Relaxed structures from a DFT study of these cases:
- rutile TiO2 with 2 Mg for Ti and 4 Ta for Ti in 12 formula units; lowest arrangement found, stress-free
- anatase TiO2 with 2 Mg for Ti and 4 Ta for Ti in 12 formula units; lowest arrangement found, stress-free
- α-PbO2-type TiO2 with 2 Mg for Ti and 4 Ta for Ti in 12 formula units; lowest arrangement found, stress-free

They can include metastable forms, forms that only their symmetry keeps from distorting, and reference structures, such as a clean host or a free molecule. Many lattices were held, and may come from another functional. Learned potentials proposed many of the starting structures, and made any amorphous part.

A crystal, started in the rutile structure (MgTa2Ti3O12), loosely relaxed in PBEsol with the lattice free:
{"group": "P2_1/m", "cell": {"a": 6.618, "b": 6.55, "c": 9.028, "beta": 90.08}, "sites": [["Mg", "2e", 0.2496, 0.25, 0.9963], ["O", "2e", 0.052, 0.75, 0.6632], ["O", "2e", 0.0556, 0.75, 0.3373], ["O", "2e", 0.0609, 0.75, 0.0022], ["O", "2e", 0.4399, 0.75, 0.0006], ["O", "2e", 0.4443, 0.75, 0.3371], ["O", "2e", 0.4458, 0.75, 0.6627], ["O", "4f", 0.2501, 0.0497, 0.819], ["O", "4f", 0.2504, 0.0527, 0.5018], ["O", "4f", 0.2509, 0.0458, 0.1764], ["Ta", "2e", 0.245, 0.75, 0.8369], ["Ta", "2e", 0.2508, 0.25, 0.3308], ["Ti", "2e", 0.2372, 0.25, 0.6707], ["Ti", "2e", 0.2564, 0.75, 0.4885], ["Ti", "2e", 0.2584, 0.75, 0.1635]]}

A crystal, started in the rutile structure (MgTa2Ti3O12), loosely relaxed in PBEsol with the lattice free:
{"group": "Pmn2_1", "cell": {"a": 6.55, "b": 9.028, "c": 6.619}, "sites": [["Mg", "2a", 0, 0.4963, 0.4994], ["O", "2a", 0, 0.1627, 0.1941], ["O", "2a", 0, 0.1629, 0.8055], ["O", "2a", 0, 0.497, 0.189], ["O", "2a", 0, 0.5003, 0.81], ["O", "2a", 0, 0.8371, 0.8038], ["O", "2a", 0, 0.8373, 0.1974], ["O", "4b", 0.1973, 0.0018, 0.4993], ["O", "4b", 0.2003, 0.319, 0.5002], ["O", "4b", 0.2041, 0.6765, 0.4984], ["Ta", "2a", 0, 0.6631, 0.0078], ["Ta", "2a", 0, 0.8308, 0.5026], ["Ti", "2a", 0, 0.0114, 0.995], ["Ti", "2a", 0, 0.1707, 0.4863], ["Ti", "2a", 0, 0.3364, 0.9886]]}

A crystal, started in the rutile structure (MgTa2Ti3O12), loosely relaxed in PBEsol with the lattice free:
{"group": "Cm", "cell": {"a": 6.603, "b": 6.553, "c": 9.028, "beta": 90.01}, "sites": [["Mg", "2a", 0.4948, 0.5, 0.3378], ["O", "2a", 0.1838, 0.5, 0.3355], ["O", "2a", 0.1897, 0.5, 0.9984], ["O", "2a", 0.1916, 0.5, 0.6737], ["O", "2a", 0.2979, 0, 0.6741], ["O", "2a", 0.299, 0, 0.9983], ["O", "2a", 0.3055, 0, 0.3353], ["O", "4b", 0.4945, 0.3024, 0.8347], ["O", "4b", 0.4946, 0.2947, 0.1585], ["O", "4b", 0.4948, 0.3008, 0.5158], ["Ta", "2a", 0.4936, 0, 0.5048], ["Ta", "2a", 0.4937, 0.5, 0.0059], ["Ti", "2a", 0.4921, 0.5, 0.6657], ["Ti", "2a", 0.4924, 0, 0.8414], ["Ti", "2a", 0.4957, 0, 0.1783]]}

A crystal, started in the rutile structure (MgTa2Ti3O12), relaxed in PBEsol with the lattice free:
{"group": "Cmmm", "cell": {"a": 6.574, "b": 6.58, "c": 9.046}, "sites": [["Mg", "2c", 0, 0.5, 0.5], ["O", "4h", 0.1871, 0, 0.5], ["O", "4i", 0, 0.3023, 0], ["O", "8n", 0, 0.2949, 0.3237], ["O", "8o", 0.1957, 0, 0.1619], ["Ta", "4l", 0, 0.5, 0.1744], ["Ti", "2a", 0, 0, 0], ["Ti", "4k", 0, 0, 0.343]]}

A crystal, started in the rutile structure (MgTa2Ti3O12), relaxed in r2SCAN+rVV10 with the lattice free:
{"group": "Cmmm", "cell": {"a": 6.561, "b": 6.562, "c": 9.061}, "sites": [["Mg", "2c", 0, 0.5, 0.5], ["O", "4h", 0.1878, 0, 0.5], ["O", "4i", 0, 0.3023, 0], ["O", "8n", 0, 0.2957, 0.3245], ["O", "8o", 0.1958, 0, 0.1621], ["Ta", "4l", 0, 0.5, 0.1749], ["Ti", "2a", 0, 0, 0], ["Ti", "4k", 0, 0, 0.3433]]}

A crystal, started in the rutile structure (MgTa2Ti3O12), relaxed in LDA with the lattice free:
{"group": "Cmmm", "cell": {"a": 6.52, "b": 6.529, "c": 8.979}, "sites": [["Mg", "2c", 0, 0.5, 0.5], ["O", "4h", 0.188, 0, 0.5], ["O", "4i", 0, 0.3016, 0], ["O", "8n", 0, 0.2947, 0.3247], ["O", "8o", 0.1953, 0, 0.1622], ["Ta", "4l", 0, 0.5, 0.1748], ["Ti", "2a", 0, 0, 0], ["Ti", "4k", 0, 0, 0.3431]]}

A crystal, started in the columbite structure (MgTa2Ti3O12), loosely relaxed in PBEsol with the lattice free:
{"group": "P-1", "cell": {"a": 6.79, "b": 7.268, "c": 8.757, "alpha": 81.22, "beta": 86.69, "gamma": 64.47}, "sites": [["Mg", "2i", 0.0572, 0.642, 0.6924], ["O", "2i", 0.0015, 0.695, 0.9259], ["O", "2i", 0.0863, 0.0234, 0.3422], ["O", "2i", 0.1065, 0.6441, 0.4625], ["O", "2i", 0.1533, 0.3338, 0.7698], ["O", "2i", 0.1876, 0.9805, 0.8984], ["O", "2i", 0.232, 0.6877, 0.1818], ["O", "2i", 0.2707, 0.2815, 0.3222], ["O", "2i", 0.3283, 0.0303, 0.5841], ["O", "2i", 0.3466, 0.6345, 0.7518], ["O", "2i", 0.4103, 0.3708, 0.0089], ["O", "2i", 0.4392, 0.9742, 0.1426], ["O", "2i", 0.485, 0.6811, 0.4372], ["Ta", "2i", 0.2707, 0.2035, 0.9694], ["Ta", "2i", 0.3813, 0.4687, 0.3535], ["Ti", "2i", 0.0646, 0.1414, 0.6828], ["Ti", "2i", 0.2743, 0.7039, 0.9642], ["Ti", "2i", 0.3723, 0.9725, 0.3635]]}

A crystal, started in the columbite structure (2 Mg, 24 O, 4 Ta and 6 Ti atoms), loosely relaxed in PBEsol with the lattice free:
36
Lattice="4.6002 -0.0005 -4.9659 4.6138 5.5902 0.0131 4.6268 -5.5892 4.9899" pbc="T T T"
Mg 4.63 0.919 -3.721
Ta 6.846 3.757 -3.697
O 5.689 -0.725 -2.862
O 5.941 2.192 -2.818
O 7.888 -2.176 -2.142
O 8.119 0.706 -2.08
O 8.009 3.462 -2.061
O 3.555 0.615 -2.008
Ti 4.652 -0.954 -1.332
Mg 9.201 -0.941 -1.193
Ti 6.864 1.85 -1.246
Ta 11.601 1.895 -1.161
O 1.059 0.596 -0.493
O 5.87 -2.061 -0.401
O 5.663 0.681 -0.419
O 5.854 3.46 -0.399
O 10.519 -2.219 -0.326
O 10.264 0.734 -0.336
O 7.942 -3.349 0.412
O 3.567 -0.678 0.409
O 12.775 -0.708 0.391
O 3.371 2.095 0.403
O 7.949 2.149 0.413
O 8.143 -0.583 0.537
Ti 6.979 -1.757 1.245
Ti 9.143 0.988 1.185
Ti 2.354 -1.811 1.253
Ta 4.631 0.872 1.306
O 5.687 -0.646 2.027
O 5.833 -3.466 2.083
O 10.263 -0.634 2.112
O 5.842 2.134 2.083
O 7.973 -2.112 2.91
O 8.185 0.674 2.932
Ta 6.877 -3.793 3.68
Ti 9.243 -0.991 3.816

A crystal, started in the columbite structure (MgTa2Ti3O12), loosely relaxed in PBEsol with the lattice free:
{"group": "P-1", "cell": {"a": 6.77, "b": 7.244, "c": 8.812, "alpha": 80.99, "beta": 86.92, "gamma": 64.44}, "sites": [["Mg", "2i", 0.4453, 0.8611, 0.8034], ["O", "2i", 0.0147, 0.8187, 0.0649], ["O", "2i", 0.0614, 0.5241, 0.3577], ["O", "2i", 0.0912, 0.1281, 0.4923], ["O", "2i", 0.1568, 0.862, 0.7496], ["O", "2i", 0.1659, 0.4729, 0.9136], ["O", "2i", 0.2275, 0.2201, 0.1768], ["O", "2i", 0.2687, 0.8117, 0.3136], ["O", "2i", 0.3137, 0.5234, 0.5998], ["O", "2i", 0.345, 0.1682, 0.7236], ["O", "2i", 0.3927, 0.861, 0.0361], ["O", "2i", 0.4142, 0.4723, 0.1573], ["O", "2i", 0.4966, 0.199, 0.4302], ["Ta", "2i", 0.1105, 0.0379, 0.1438], ["Ta", "2i", 0.4328, 0.363, 0.8075], ["Ti", "2i", 0.1149, 0.5273, 0.153], ["Ti", "2i", 0.2265, 0.2931, 0.5261], ["Ti", "2i", 0.229, 0.8059, 0.5325]]}

A crystal, started in the columbite structure (MgTa2Ti3O12), loosely relaxed in PBEsol with the lattice free:
{"group": "P-1", "cell": {"a": 6.746, "b": 7.263, "c": 8.813, "alpha": 81.6, "beta": 86.33, "gamma": 64.56}, "sites": [["Mg", "2i", 0.4414, 0.8648, 0.8094], ["O", "2i", 0.0151, 0.8178, 0.0608], ["O", "2i", 0.062, 0.5248, 0.3604], ["O", "2i", 0.0914, 0.1293, 0.4929], ["O", "2i", 0.1488, 0.8684, 0.7482], ["O", "2i", 0.1736, 0.4662, 0.9141], ["O", "2i", 0.2245, 0.2175, 0.1728], ["O", "2i", 0.2684, 0.8161, 0.3131], ["O", "2i", 0.3174, 0.5133, 0.6], ["O", "2i", 0.3415, 0.1676, 0.7253], ["O", "2i", 0.3925, 0.8604, 0.0381], ["O", "2i", 0.4221, 0.4722, 0.1577], ["O", "2i", 0.4925, 0.1968, 0.4261], ["Ta", "2i", 0.1189, 0.5305, 0.145], ["Ta", "2i", 0.2315, 0.7958, 0.5364], ["Ti", "2i", 0.1151, 0.0369, 0.1404], ["Ti", "2i", 0.2272, 0.2955, 0.5378], ["Ti", "2i", 0.4511, 0.3395, 0.8144]]}

A crystal, started in the columbite structure (2 Mg, 24 O, 4 Ta and 6 Ti atoms), loosely relaxed in PBEsol with the lattice free:
36
Lattice="4.5902 0.005 -4.9572 4.6256 5.5982 0.0271 4.6338 -5.5807 5.0032" pbc="T T T"
Ta 4.615 1.017 -3.773
Ta 6.993 3.772 -3.663
O 5.648 -0.639 -2.899
O 5.884 2.152 -2.839
O 3.563 0.668 -2.072
O 7.981 -2.113 -2.039
O 8.149 0.668 -1.973
O 8.023 3.496 -2.045
Ta 9.187 -0.88 -1.199
Ti 11.464 1.835 -1.221
Ti 4.683 -0.964 -1.121
Ti 6.922 1.764 -1.129
O 5.703 0.604 -0.492
O 5.87 -2.129 -0.376
O 1.105 0.726 -0.374
O 10.266 0.702 -0.357
O 5.923 3.375 -0.362
O 10.463 -2.072 -0.334
O 3.311 2.225 0.341
O 7.967 -3.427 0.412
O 3.581 -0.715 0.392
O 8.152 -0.673 0.474
O 12.813 -0.574 0.53
O 7.988 2.09 0.468
Ta 2.259 -1.891 1.194
Mg 4.627 0.954 1.238
Ti 6.93 -1.834 1.353
Ti 9.27 0.973 1.428
O 10.305 -0.606 2.028
O 5.853 -3.448 2.102
O 5.708 -0.678 2.147
O 5.948 2.201 2.178
O 7.915 -2.194 2.859
O 8.167 0.747 2.925
Mg 9.247 -0.921 3.738
Ti 7.05 -3.701 3.751

A crystal, started in the columbite structure (2 Mg, 24 O, 4 Ta and 6 Ti atoms), relaxed in PBEsol with the lattice free:
36
Lattice="4.6124 -0.0054 -4.9659 4.6201 5.5961 0.0132 4.6183 -5.5828 4.9653" pbc="T T T"
Mg 4.608 0.928 -3.718
Ta 6.872 3.737 -3.665
O 5.676 -0.699 -2.85
O 5.95 2.184 -2.822
O 7.921 -2.222 -2.109
O 8.154 0.702 -2.119
O 3.549 0.624 -2.008
O 8.022 3.477 -2.038
Ti 4.611 -0.92 -1.27
Ti 6.897 1.761 -1.267
Mg 9.242 -0.913 -1.237
Ti 11.655 1.805 -1.218
O 1.069 0.577 -0.459
O 5.834 -2.074 -0.416
O 5.667 0.673 -0.407
O 5.85 3.456 -0.405
O 10.541 -2.21 -0.34
O 10.308 0.751 -0.331
O 7.91 -3.384 0.354
O 3.567 -0.673 0.405
O 12.791 -0.72 0.378
O 3.394 2.092 0.427
O 7.968 2.136 0.401
O 8.184 -0.577 0.485
Ta 6.948 -1.8 1.181
Ti 9.246 0.983 1.153
Ta 2.327 -1.851 1.269
Ti 4.673 0.925 1.329
O 5.677 -0.632 2.007
O 5.862 -3.446 2.097
O 10.274 -0.621 2.093
O 5.866 2.114 2.068
O 7.989 -2.128 2.883
O 8.198 0.651 2.927
Ta 6.91 -3.802 3.762
Ti 9.212 -0.943 3.795

A crystal, started in the columbite structure (2 Mg, 24 O, 4 Ta and 6 Ti atoms), loosely relaxed in r2SCAN+rVV10 with the lattice free:
36
Lattice="4.6059 -0.0041 -4.9661 4.6119 5.5887 0.0101 4.6061 -5.5748 4.9618" pbc="T T T"
Mg 4.6 0.926 -3.715
Ta 6.857 3.737 -3.675
O 5.668 -0.687 -2.852
O 5.931 2.184 -2.827
O 7.915 -2.214 -2.111
O 8.138 0.692 -2.121
O 3.538 0.619 -2.017
O 8.008 3.468 -2.048
Ti 4.603 -0.921 -1.272
Ti 6.883 1.759 -1.277
Mg 9.227 -0.908 -1.243
Ti 11.631 1.801 -1.214
O 5.822 -2.082 -0.415
O 1.068 0.578 -0.448
O 5.66 0.667 -0.408
O 5.838 3.451 -0.403
O 10.514 -2.203 -0.349
O 10.291 0.735 -0.339
O 7.902 -3.38 0.356
O 3.557 -0.666 0.4
O 12.763 -0.706 0.376
O 3.389 2.098 0.42
O 7.957 2.138 0.396
O 8.167 -0.577 0.468
Ti 9.226 0.982 1.147
Ta 6.938 -1.792 1.179
Ta 2.324 -1.843 1.274
Ti 4.664 0.926 1.326
O 5.67 -0.628 2.01
O 5.846 -3.437 2.094
O 10.256 -0.617 2.093
O 5.852 2.118 2.068
O 7.974 -2.129 2.878
O 8.177 0.647 2.915
Ta 6.891 -3.801 3.755
Ti 9.192 -0.94 3.793

A crystal, started in the columbite structure (2 Mg, 24 O, 4 Ta and 6 Ti atoms), loosely relaxed in LDA with the lattice free:
36
Lattice="4.5818 -0.0044 -4.9321 4.5844 5.5424 0.0074 4.5768 -5.5295 4.9225" pbc="T T T"
Mg 4.576 0.916 -3.694
Ta 6.824 3.709 -3.645
O 5.631 -0.683 -2.833
O 5.899 2.162 -2.812
O 7.871 -2.198 -2.093
O 8.091 0.691 -2.112
O 3.524 0.612 -2.004
O 7.958 3.434 -2.024
Ti 4.578 -0.906 -1.264
Ti 6.843 1.749 -1.267
Mg 9.173 -0.896 -1.237
Ti 11.555 1.784 -1.218
O 10.453 -2.184 -0.355
O 5.792 -2.07 -0.428
O 1.059 0.567 -0.448
O 5.623 0.661 -0.406
O 5.806 3.416 -0.412
O 10.231 0.735 -0.342
O 7.854 -3.358 0.349
O 3.545 -0.657 0.394
O 12.693 -0.703 0.363
O 3.37 2.08 0.424
O 7.906 2.118 0.388
O 8.125 -0.568 0.464
Ti 9.167 0.972 1.141
Ta 6.896 -1.785 1.161
Ta 2.31 -1.829 1.261
Ti 4.634 0.912 1.313
O 5.629 -0.626 1.989
O 5.823 2.097 2.049
O 5.81 -3.41 2.072
O 10.188 -0.605 2.074
O 7.926 -2.112 2.855
O 8.132 0.642 2.885
Ta 6.851 -3.764 3.726
Ti 9.138 -0.93 3.753
